Relaxed crystal structures

Zn2Ta2O7 (C2/m), relaxed in r2SCAN:
{"group": "C2/m", "cell": {"a": 6.729, "b": 8.5, "c": 5.33, "beta": 104.14}, "sites": [["Zn", "4g", 0, 0.3145, 0], ["Ta", "4i", 0.2495, 0, 0.3977], ["O", "2c", 0, 0, 0.5], ["O", "4i", 0.4523, 0, 0.7273], ["O", "8j", 0.2127, 0.1817, 0.2075]]}

Zn8OsTa7O28 (P1), relaxed in r2SCAN:
{"group": "P1", "cell": {"a": 8.198, "b": 7.619, "c": 10.851, "alpha": 108.71, "beta": 86.87, "gamma": 61.26}, "sites": [["Zn", "1a", 0.5645, 0.1855, 0.25], ["Zn", "1a", 1.012, 0.7376, 0.1785], ["Zn", "1a", 0.8222, 0.6738, 0.4977], ["Zn", "1a", 0.2586, 0.2395, 0.4311], ["Zn", "1a", 0.0692, 0.1858, 0.7491], ["Zn", "1a", 0.5188, 0.7277, 0.6774], ["Zn", "1a", 0.3182, 0.6824, -0.0017], ["Zn", "1a", 0.7651, 0.2352, -0.0732], ["Os", "1a", 0.8746, 0.1883, 0.4724], ["Ta", "1a", 0.9628, 0.2218, 0.1942], ["Ta", "1a", 0.1171, 0.6984, 0.7323], ["Ta", "1a", 0.2157, 0.7197, 0.4483], ["Ta", "1a", 0.3647, 0.2006, -0.0206], ["Ta", "1a", 0.4772, 0.2146, 0.6917], ["Ta", "1a", 0.6129, 0.7027, 0.2323], ["Ta", "1a", 0.7156, 0.7213, 0.9469], ["O", "1a", 0.1652, 0.2103, 0.089], ["O", "1a", 0.7517, 0.2359, 0.3259], ["O", "1a", 1.0689, 0.1933, 0.3544], ["O", "1a", 1.0724, 0.0651, 0.5641], ["O", "1a", 0.7534, 0.3551, 0.115], ["O", "1a", 0.0541, 0.9251, 0.1013], ["O", "1a", 0.7794, 0.4861, 0.5734], ["O", "1a", 0.4146, 0.7096, 0.3393], ["O", "1a", 0.0121, 0.7177, 0.5745], ["O", "1a", 0.3214, 0.6998, 0.603], ["O", "1a", 0.3306, 0.5634, 0.8103], ["O", "1a", 0.0019, 0.8597, 0.3666], ["O", "1a", 0.2996, 0.4258, 0.3506], ["O", "1a", 1.0281, -0.0056, 0.8264], ["O", "1a", 0.674, 0.2032, 0.5847], ["O", "1a", 0.2646, 0.219, 0.8218], ["O", "1a", 0.5718, 0.1992, 0.8535], ["O", "1a", 0.5756, 0.0662, 0.0615], ["O", "1a", 0.2594, 0.3533, 0.6158], ["O", "1a", 0.5622, 0.9182, 0.6021], ["O", "1a", 0.2733, 0.497, 0.0763], ["O", "1a", 0.917, 0.7096, 0.8399], ["O", "1a", 0.5098, 0.7215, 0.0747], ["O", "1a", 0.8177, 0.7026, 0.1054], ["O", "1a", 0.828, 0.5647, 0.31], ["O", "1a", 0.5052, 0.8541, 0.8658], ["O", "1a", 0.8072, 0.4249, 0.8526], ["O", "1a", 0.5212, -0.0014, 0.3276]]}

Zn2Ta2O7 (P-1), relaxed in r2SCAN:
{"group": "P-1", "cell": {"a": 5.081, "b": 5.259, "c": 5.384, "alpha": 101.2, "beta": 101.21, "gamma": 95.42}, "sites": [["Zn", "2i", 0.3492, 0.5343, 0.757], ["Ta", "2i", 0.2048, 0.9178, 0.3058], ["O", "1a", 0, 0, 0], ["O", "2i", 0.0905, 0.2378, 0.562], ["O", "2i", 0.3111, 0.6192, 0.1197], ["O", "2i", 0.4597, 0.8383, 0.6363]]}

Zn7Ta8MoO28 (P1), relaxed in r2SCAN:
{"group": "P1", "cell": {"a": 7.618, "b": 8.267, "c": 10.997, "alpha": 110.36, "beta": 88.29, "gamma": 61.29}, "sites": [["Mo", "1a", 0.532, 0.1688, 0.242], ["Zn", "1a", 0.9424, 0.8193, 0.2778], ["Zn", "1a", 0.8205, 0.69, 0.4626], ["Zn", "1a", 0.1969, 0.3134, 0.5268], ["Zn", "1a", 0.0786, 0.1824, 0.7087], ["Zn", "1a", 0.4252, 0.8209, 0.7909], ["Zn", "1a", 0.3043, 0.6855, -0.0305], ["Zn", "1a", 0.6765, 0.3027, 0.04], ["Ta", "1a", 0.7258, 0.3567, 0.5273], ["Ta", "1a", 1.0166, 0.1618, 0.2346], ["Ta", "1a", -0.0298, 0.8398, 0.7667], ["Ta", "1a", 0.2753, 0.6743, 0.487], ["Ta", "1a", 0.2142, 0.3421, 0.0158], ["Ta", "1a", 0.5286, 0.161, 0.7332], ["Ta", "1a", 0.4817, 0.8285, 0.256], ["Ta", "1a", 0.7762, 0.6369, 0.9663], ["O", "1a", 0.1092, 0.2454, 0.1187], ["O", "1a", 0.9034, 0.0904, 0.3716], ["O", "1a", 0.8653, 0.42, 0.3923], ["O", "1a", 0.9361, 0.3515, 0.6133], ["O", "1a", 0.8011, 0.1609, 0.1551], ["O", "1a", 0.2294, 0.8704, 0.1579], ["O", "1a", 0.5131, 0.6454, 0.6032], ["O", "1a", 0.3668, 0.772, 0.3805], ["O", "1a", 0.1504, 0.5849, 0.6061], ["O", "1a", 0.1029, 0.925, 0.6469], ["O", "1a", 0.1646, 0.8448, 0.867], ["O", "1a", 0.08, 0.6686, 0.3877], ["O", "1a", 0.5006, 0.3941, 0.413], ["O", "1a", 0.7518, 0.1263, 0.8527], ["O", "1a", 0.6289, 0.2614, 0.6322], ["O", "1a", 0.3964, 0.0818, 0.8567], ["O", "1a", 0.3456, 0.4185, 0.8885], ["O", "1a", 0.4061, 0.3496, 0.1138], ["O", "1a", 0.3375, 0.1547, 0.63], ["O", "1a", 0.7475, 0.8736, 0.6478], ["O", "1a", -0.0038, 0.63, 0.0918], ["O", "1a", 0.875, 0.7319, 0.8618], ["O", "1a", 0.6437, 0.567, 0.1039], ["O", "1a", 0.5859, 0.8956, 0.1117], ["O", "1a", 0.6876, 0.8238, 0.3461], ["O", "1a", 0.5722, 0.6348, 0.8766], ["O", "1a", 0.9927, 0.3541, 0.8957], ["O", "1a", 0.2873, 0.1389, 0.3322]]}

Zn7Ta8VO28 (P1), relaxed in r2SCAN:
{"group": "P1", "cell": {"a": 7.604, "b": 8.188, "c": 11.014, "alpha": 110.37, "beta": 88.43, "gamma": 61.44}, "sites": [["V", "1a", 0.5271, 0.1828, 0.2366], ["Zn", "1a", 0.9523, 0.8112, 0.2754], ["Zn", "1a", 0.8131, 0.6971, 0.4604], ["Zn", "1a", 0.197, 0.3103, 0.5245], ["Zn", "1a", 0.0732, 0.1864, 0.7104], ["Zn", "1a", 0.4279, 0.8145, 0.7878], ["Zn", "1a", 0.3036, 0.6884, -0.0292], ["Zn", "1a", 0.6744, 0.3014, 0.0409], ["Ta", "1a", 0.7244, 0.3528, 0.5241], ["Ta", "1a", 1.0135, 0.1639, 0.2348], ["Ta", "1a", -0.0292, 0.8393, 0.7659], ["Ta", "1a", 0.2777, 0.6684, 0.4865], ["Ta", "1a", 0.2155, 0.3362, 0.0133], ["Ta", "1a", 0.5283, 0.1607, 0.7337], ["Ta", "1a", 0.477, 0.8339, 0.2574], ["Ta", "1a", 0.7745, 0.6435, 0.9714], ["O", "1a", 0.1062, 0.2431, 0.1158], ["O", "1a", 0.9002, 0.0876, 0.3692], ["O", "1a", 0.8572, 0.4245, 0.3909], ["O", "1a", 0.9345, 0.3493, 0.6105], ["O", "1a", 0.7996, 0.1611, 0.1562], ["O", "1a", 0.2289, 0.8692, 0.1587], ["O", "1a", 0.5117, 0.6437, 0.6005], ["O", "1a", 0.3752, 0.7632, 0.3791], ["O", "1a", 0.1494, 0.5835, 0.6071], ["O", "1a", 0.102, 0.9237, 0.645], ["O", "1a", 0.1659, 0.8437, 0.8659], ["O", "1a", 0.0799, 0.6645, 0.3873], ["O", "1a", 0.4945, 0.3823, 0.4138], ["O", "1a", 0.752, 0.1271, 0.8527], ["O", "1a", 0.6273, 0.2633, 0.6341], ["O", "1a", 0.3959, 0.0782, 0.8542], ["O", "1a", 0.3499, 0.4173, 0.8938], ["O", "1a", 0.4131, 0.3242, 0.1139], ["O", "1a", 0.3334, 0.1588, 0.6328], ["O", "1a", 0.7457, 0.8728, 0.6473], ["O", "1a", 0.0034, 0.6276, 0.0918], ["O", "1a", 0.875, 0.733, 0.8633], ["O", "1a", 0.6417, 0.5693, 0.1063], ["O", "1a", 0.5945, 0.9006, 0.1196], ["O", "1a", 0.6804, 0.8454, 0.3482], ["O", "1a", 0.571, 0.64, 0.8809], ["O", "1a", 0.991, 0.3551, 0.8982], ["O", "1a", 0.281, 0.1405, 0.3322]]}

Zn7Ta8VO28 (P1), relaxed in PBE0:
{"group": "P1", "cell": {"a": 7.61, "b": 8.232, "c": 11.031, "alpha": 110.34, "beta": 88.31, "gamma": 61.48}, "sites": [["V", "1a", 0.5298, 0.1826, 0.2358], ["Zn", "1a", 0.9507, 0.8097, 0.2765], ["Zn", "1a", 0.8145, 0.6941, 0.4613], ["Zn", "1a", 0.196, 0.3102, 0.5255], ["Zn", "1a", 0.0733, 0.1855, 0.7112], ["Zn", "1a", 0.4282, 0.8145, 0.7876], ["Zn", "1a", 0.3054, 0.6868, -0.0299], ["Zn", "1a", 0.6751, 0.3021, 0.04], ["Ta", "1a", 0.724, 0.3506, 0.5229], ["Ta", "1a", 1.0154, 0.1627, 0.2346], ["Ta", "1a", -0.0295, 0.838, 0.7659], ["Ta", "1a", 0.2778, 0.6687, 0.4874], ["Ta", "1a", 0.2168, 0.3353, 0.0134], ["Ta", "1a", 0.5291, 0.1604, 0.734], ["Ta", "1a", 0.4769, 0.8327, 0.2577], ["Ta", "1a", 0.7755, 0.6442, 0.9728], ["O", "1a", 0.1093, 0.243, 0.1172], ["O", "1a", 0.8954, 0.0881, 0.3667], ["O", "1a", 0.8608, 0.4204, 0.3917], ["O", "1a", 0.9348, 0.3431, 0.6085], ["O", "1a", 0.8034, 0.1636, 0.1548], ["O", "1a", 0.2295, 0.8708, 0.1587], ["O", "1a", 0.5134, 0.64, 0.6004], ["O", "1a", 0.3741, 0.7625, 0.3791], ["O", "1a", 0.1465, 0.5848, 0.6065], ["O", "1a", 0.1055, 0.9212, 0.6462], ["O", "1a", 0.1669, 0.8392, 0.8641], ["O", "1a", 0.08, 0.6668, 0.3894], ["O", "1a", 0.4931, 0.3857, 0.4144], ["O", "1a", 0.7538, 0.1243, 0.8515], ["O", "1a", 0.6276, 0.2613, 0.633], ["O", "1a", 0.3938, 0.0796, 0.8539], ["O", "1a", 0.353, 0.4148, 0.8939], ["O", "1a", 0.4141, 0.3242, 0.1118], ["O", "1a", 0.3332, 0.1614, 0.6349], ["O", "1a", 0.7449, 0.8741, 0.6482], ["O", "1a", 0.0057, 0.6244, 0.0918], ["O", "1a", 0.875, 0.7338, 0.8644], ["O", "1a", 0.6398, 0.5709, 0.1055], ["O", "1a", 0.5992, 0.8977, 0.1223], ["O", "1a", 0.6811, 0.8385, 0.3478], ["O", "1a", 0.5716, 0.6445, 0.883], ["O", "1a", 0.9907, 0.358, 0.899], ["O", "1a", 0.2829, 0.1359, 0.3328]]}

Zn8CrTa7O28 (P1), relaxed in r2SCAN:
{"group": "P1", "cell": {"a": 8.181, "b": 7.634, "c": 10.767, "alpha": 108.45, "beta": 87, "gamma": 61.01}, "sites": [["Zn", "1a", 0.5645, 0.1855, 0.25], ["Zn", "1a", 1.0051, 0.7424, 0.174], ["Zn", "1a", 0.806, 0.7871, 0.4682], ["Zn", "1a", 0.2509, 0.2457, 0.4273], ["Zn", "1a", 0.0637, 0.1845, 0.7381], ["Zn", "1a", 0.5034, 0.7603, 0.6699], ["Zn", "1a", 0.3087, 0.6872, -0.0065], ["Zn", "1a", 0.7603, 0.2404, -0.0747], ["Cr", "1a", 0.8569, 0.2261, 0.4807], ["Ta", "1a", 0.9555, 0.2269, 0.1984], ["Ta", "1a", 0.1095, 0.7051, 0.7265], ["Ta", "1a", 0.2041, 0.7281, 0.4409], ["Ta", "1a", 0.3567, 0.2031, -0.0235], ["Ta", "1a", 0.4721, 0.2286, 0.6895], ["Ta", "1a", 0.6048, 0.703, 0.2255], ["Ta", "1a", 0.7112, 0.7228, 0.9409], ["O", "1a", 0.1574, 0.2151, 0.0894], ["O", "1a", 0.7556, 0.2268, 0.3307], ["O", "1a", 1.0565, 0.2009, 0.3593], ["O", "1a", 1.0546, 0.0707, 0.552], ["O", "1a", 0.7421, 0.3561, 0.1164], ["O", "1a", 0.0479, 0.9309, 0.1008], ["O", "1a", 0.7626, 0.4763, 0.5764], ["O", "1a", 0.3955, 0.7203, 0.3282], ["O", "1a", 0.0036, 0.7213, 0.5719], ["O", "1a", 0.3127, 0.7132, 0.5983], ["O", "1a", 0.3298, 0.5665, 0.8037], ["O", "1a", -0.0206, 0.8445, 0.3649], ["O", "1a", 0.3008, 0.4283, 0.3496], ["O", "1a", 1.0217, -0.0001, 0.8224], ["O", "1a", 0.6735, 0.1984, 0.576], ["O", "1a", 0.2613, 0.2146, 0.814], ["O", "1a", 0.5659, 0.2041, 0.8512], ["O", "1a", 0.5672, 0.0673, 0.0601], ["O", "1a", 0.2512, 0.3614, 0.613], ["O", "1a", 0.5594, 0.9279, 0.5924], ["O", "1a", 0.2651, 0.4992, 0.069], ["O", "1a", 0.9143, 0.7144, 0.8387], ["O", "1a", 0.5044, 0.721, 0.0661], ["O", "1a", 0.812, 0.7009, 0.101], ["O", "1a", 0.8125, 0.5681, 0.3102], ["O", "1a", 0.5025, 0.8578, 0.858], ["O", "1a", 0.8037, 0.4271, 0.846], ["O", "1a", 0.5168, -0.0028, 0.3249]]}

Zn7Ta8WO28 (P1), relaxed in r2SCAN:
{"group": "P1", "cell": {"a": 7.572, "b": 8.069, "c": 11.038, "alpha": 109.41, "beta": 87.98, "gamma": 62.28}, "sites": [["W", "1a", 0.5102, 0.1711, 0.2441], ["Zn", "1a", 0.9608, 0.801, 0.2686], ["Zn", "1a", 0.817, 0.6948, 0.4606], ["Zn", "1a", 0.1925, 0.3145, 0.5286], ["Zn", "1a", 0.0704, 0.1855, 0.709], ["Zn", "1a", 0.4252, 0.8032, 0.7823], ["Zn", "1a", 0.2934, 0.6899, -0.0254], ["Zn", "1a", 0.6691, 0.2936, 0.0382], ["Ta", "1a", 0.7223, 0.35, 0.5231], ["Ta", "1a", 1.0014, 0.1665, 0.2379], ["Ta", "1a", -0.0296, 0.8267, 0.7628], ["Ta", "1a", 0.2771, 0.6816, 0.4839], ["Ta", "1a", 0.2075, 0.3284, 0.0063], ["Ta", "1a", 0.5291, 0.1541, 0.7356], ["Ta", "1a", 0.4846, 0.8494, 0.249], ["Ta", "1a", 0.7646, 0.63, 0.9687], ["O", "1a", 0.0864, 0.245, 0.114], ["O", "1a", 0.8954, 0.0848, 0.3716], ["O", "1a", 0.8466, 0.4262, 0.3889], ["O", "1a", 0.9295, 0.3499, 0.6092], ["O", "1a", 0.7783, 0.1622, 0.1647], ["O", "1a", 0.2237, 0.8759, 0.1591], ["O", "1a", 0.5096, 0.6389, 0.5962], ["O", "1a", 0.37, 0.7816, 0.382], ["O", "1a", 0.1476, 0.5845, 0.6052], ["O", "1a", 0.0987, 0.9237, 0.6411], ["O", "1a", 0.1626, 0.838, 0.8641], ["O", "1a", 0.0844, 0.6605, 0.3845], ["O", "1a", 0.4863, 0.3787, 0.4128], ["O", "1a", 0.7509, 0.1166, 0.8526], ["O", "1a", 0.625, 0.261, 0.6351], ["O", "1a", 0.3903, 0.0701, 0.8517], ["O", "1a", 0.3557, 0.4098, 0.8978], ["O", "1a", 0.4126, 0.2927, 0.11], ["O", "1a", 0.3296, 0.1627, 0.6362], ["O", "1a", 0.7421, 0.8694, 0.6459], ["O", "1a", 0.0059, 0.6203, 0.086], ["O", "1a", 0.8827, 0.7063, 0.8511], ["O", "1a", 0.6392, 0.5627, 0.1007], ["O", "1a", 0.5961, 0.9033, 0.0939], ["O", "1a", 0.6928, 0.8292, 0.3418], ["O", "1a", 0.5668, 0.626, 0.8742], ["O", "1a", 0.9925, 0.3433, 0.8947], ["O", "1a", 0.2585, 0.1608, 0.3374]]}

Zn7TiTa8O28 (P1), relaxed in r2SCAN:
{"group": "P1", "cell": {"a": 7.643, "b": 8.252, "c": 11.006, "alpha": 111.09, "beta": 88.98, "gamma": 61.33}, "sites": [["Ti", "1a", 0.5816, 0.1767, 0.22], ["Zn", "1a", 0.9445, 0.8098, 0.2809], ["Zn", "1a", 0.8145, 0.6886, 0.4629], ["Zn", "1a", 0.1894, 0.3141, 0.5328], ["Zn", "1a", 0.0692, 0.1857, 0.7134], ["Zn", "1a", 0.4342, 0.8138, 0.7861], ["Zn", "1a", 0.3123, 0.6877, -0.0334], ["Zn", "1a", 0.6841, 0.3118, 0.0312], ["Ta", "1a", 0.7216, 0.346, 0.5185], ["Ta", "1a", 1.0315, 0.1625, 0.2328], ["Ta", "1a", -0.0279, 0.8389, 0.7675], ["Ta", "1a", 0.2733, 0.6674, 0.4855], ["Ta", "1a", 0.2253, 0.3392, 0.0137], ["Ta", "1a", 0.5306, 0.1576, 0.7313], ["Ta", "1a", 0.4749, 0.8389, 0.2646], ["Ta", "1a", 0.7793, 0.6507, 0.9793], ["O", "1a", 0.1243, 0.25, 0.1227], ["O", "1a", 0.8787, 0.0883, 0.3523], ["O", "1a", 0.8533, 0.4204, 0.3907], ["O", "1a", 0.9298, 0.3379, 0.6078], ["O", "1a", 0.8275, 0.1583, 0.1353], ["O", "1a", 0.2378, 0.8697, 0.1542], ["O", "1a", 0.5098, 0.6345, 0.5984], ["O", "1a", 0.3737, 0.7553, 0.3759], ["O", "1a", 0.147, 0.5826, 0.6072], ["O", "1a", 0.1022, 0.922, 0.6438], ["O", "1a", 0.1737, 0.8414, 0.8621], ["O", "1a", 0.0757, 0.6612, 0.3878], ["O", "1a", 0.4875, 0.3765, 0.4063], ["O", "1a", 0.7569, 0.1288, 0.8469], ["O", "1a", 0.6259, 0.2526, 0.625], ["O", "1a", 0.3985, 0.0795, 0.8556], ["O", "1a", 0.3568, 0.4173, 0.893], ["O", "1a", 0.4279, 0.329, 0.1136], ["O", "1a", 0.3278, 0.159, 0.6367], ["O", "1a", 0.7436, 0.8694, 0.6492], ["O", "1a", 0.0094, 0.629, 0.0949], ["O", "1a", 0.8753, 0.7437, 0.8709], ["O", "1a", 0.6442, 0.5779, 0.1068], ["O", "1a", 0.5984, 0.9164, 0.1342], ["O", "1a", 0.678, 0.8419, 0.3567], ["O", "1a", 0.5751, 0.6524, 0.8863], ["O", "1a", 0.9949, 0.3625, 0.9007], ["O", "1a", 0.2607, 0.1347, 0.3445]]}

Zn7FeTa8O28 (P1), relaxed in r2SCAN:
{"group": "P1", "cell": {"a": 7.649, "b": 8.226, "c": 11.003, "alpha": 111.13, "beta": 88.86, "gamma": 61.12}, "sites": [["Fe", "1a", 0.5548, 0.1827, 0.221], ["Zn", "1a", 0.9385, 0.8145, 0.2816], ["Zn", "1a", 0.8142, 0.6891, 0.4625], ["Zn", "1a", 0.1888, 0.3125, 0.5321], ["Zn", "1a", 0.0678, 0.1853, 0.7128], ["Zn", "1a", 0.4328, 0.8148, 0.7852], ["Zn", "1a", 0.3112, 0.687, -0.0348], ["Zn", "1a", 0.6836, 0.3101, 0.0364], ["Ta", "1a", 0.7243, 0.3448, 0.5191], ["Ta", "1a", 1.0248, 0.1599, 0.2318], ["Ta", "1a", -0.0287, 0.8407, 0.767], ["Ta", "1a", 0.2762, 0.6616, 0.4829], ["Ta", "1a", 0.2223, 0.3409, 0.0164], ["Ta", "1a", 0.5279, 0.1591, 0.7314], ["Ta", "1a", 0.4729, 0.8394, 0.265], ["Ta", "1a", 0.7771, 0.6522, 0.9778], ["O", "1a", 0.1225, 0.249, 0.1227], ["O", "1a", 0.9006, 0.0829, 0.3613], ["O", "1a", 0.8522, 0.4209, 0.3909], ["O", "1a", 0.926, 0.3469, 0.6124], ["O", "1a", 0.8215, 0.1563, 0.1411], ["O", "1a", 0.2401, 0.8672, 0.1525], ["O", "1a", 0.5076, 0.6357, 0.5977], ["O", "1a", 0.3755, 0.7518, 0.375], ["O", "1a", 0.1493, 0.5812, 0.6072], ["O", "1a", 0.1008, 0.9204, 0.6414], ["O", "1a", 0.1711, 0.8447, 0.8623], ["O", "1a", 0.0765, 0.6592, 0.3869], ["O", "1a", 0.4939, 0.3707, 0.404], ["O", "1a", 0.7553, 0.1315, 0.8482], ["O", "1a", 0.6259, 0.2529, 0.6259], ["O", "1a", 0.3991, 0.0804, 0.8571], ["O", "1a", 0.3499, 0.4191, 0.89], ["O", "1a", 0.4208, 0.3432, 0.1123], ["O", "1a", 0.3288, 0.1549, 0.6352], ["O", "1a", 0.7442, 0.868, 0.65], ["O", "1a", 0.0051, 0.632, 0.0952], ["O", "1a", 0.875, 0.745, 0.8711], ["O", "1a", 0.6475, 0.5777, 0.1068], ["O", "1a", 0.5985, 0.914, 0.1343], ["O", "1a", 0.6754, 0.844, 0.3575], ["O", "1a", 0.5749, 0.6514, 0.8846], ["O", "1a", 0.9929, 0.363, 0.9003], ["O", "1a", 0.2613, 0.1335, 0.3442]]}

Zn8RuTa7O28 (P1), relaxed in r2SCAN:
{"group": "P1", "cell": {"a": 8.197, "b": 7.611, "c": 10.84, "alpha": 108.66, "beta": 86.86, "gamma": 61.24}, "sites": [["Zn", "1a", 0.5645, 0.1855, 0.25], ["Zn", "1a", 1.0113, 0.7382, 0.1786], ["Zn", "1a", 0.8226, 0.6741, 0.4967], ["Zn", "1a", 0.2582, 0.239, 0.4307], ["Zn", "1a", 0.0685, 0.1862, 0.7481], ["Zn", "1a", 0.5179, 0.7277, 0.6767], ["Zn", "1a", 0.3182, 0.6818, -0.0023], ["Zn", "1a", 0.7646, 0.2353, -0.073], ["Ru", "1a", 0.8738, 0.1899, 0.4728], ["Ta", "1a", 0.9625, 0.2208, 0.1948], ["Ta", "1a", 0.1173, 0.6986, 0.7317], ["Ta", "1a", 0.2138, 0.721, 0.447], ["Ta", "1a", 0.3636, 0.2003, -0.0208], ["Ta", "1a", 0.4775, 0.2143, 0.6911], ["Ta", "1a", 0.6127, 0.7022, 0.2317], ["Ta", "1a", 0.7157, 0.7212, 0.9464], ["O", "1a", 0.1647, 0.2096, 0.0884], ["O", "1a", 0.753, 0.2337, 0.3254], ["O", "1a", 1.0687, 0.1937, 0.3541], ["O", "1a", 1.0717, 0.0663, 0.5629], ["O", "1a", 0.7525, 0.355, 0.1153], ["O", "1a", 0.0541, 0.9242, 0.1002], ["O", "1a", 0.7799, 0.4841, 0.5726], ["O", "1a", 0.4138, 0.7101, 0.3386], ["O", "1a", 0.0117, 0.7176, 0.5741], ["O", "1a", 0.3202, 0.7013, 0.6025], ["O", "1a", 0.3315, 0.563, 0.8093], ["O", "1a", 0.0008, 0.8597, 0.3663], ["O", "1a", 0.2996, 0.4259, 0.3502], ["O", "1a", 1.0275, -0.0051, 0.8259], ["O", "1a", 0.6736, 0.2038, 0.5838], ["O", "1a", 0.2645, 0.2185, 0.8209], ["O", "1a", 0.5716, 0.199, 0.8529], ["O", "1a", 0.575, 0.066, 0.0612], ["O", "1a", 0.2595, 0.353, 0.6154], ["O", "1a", 0.563, 0.9172, 0.6015], ["O", "1a", 0.2728, 0.4968, 0.0757], ["O", "1a", 0.9175, 0.7092, 0.8394], ["O", "1a", 0.5097, 0.7214, 0.074], ["O", "1a", 0.8177, 0.702, 0.1049], ["O", "1a", 0.8277, 0.5644, 0.3097], ["O", "1a", 0.5056, 0.8535, 0.8647], ["O", "1a", 0.8067, 0.4248, 0.8519], ["O", "1a", 0.521, -0.0016, 0.3272]]}
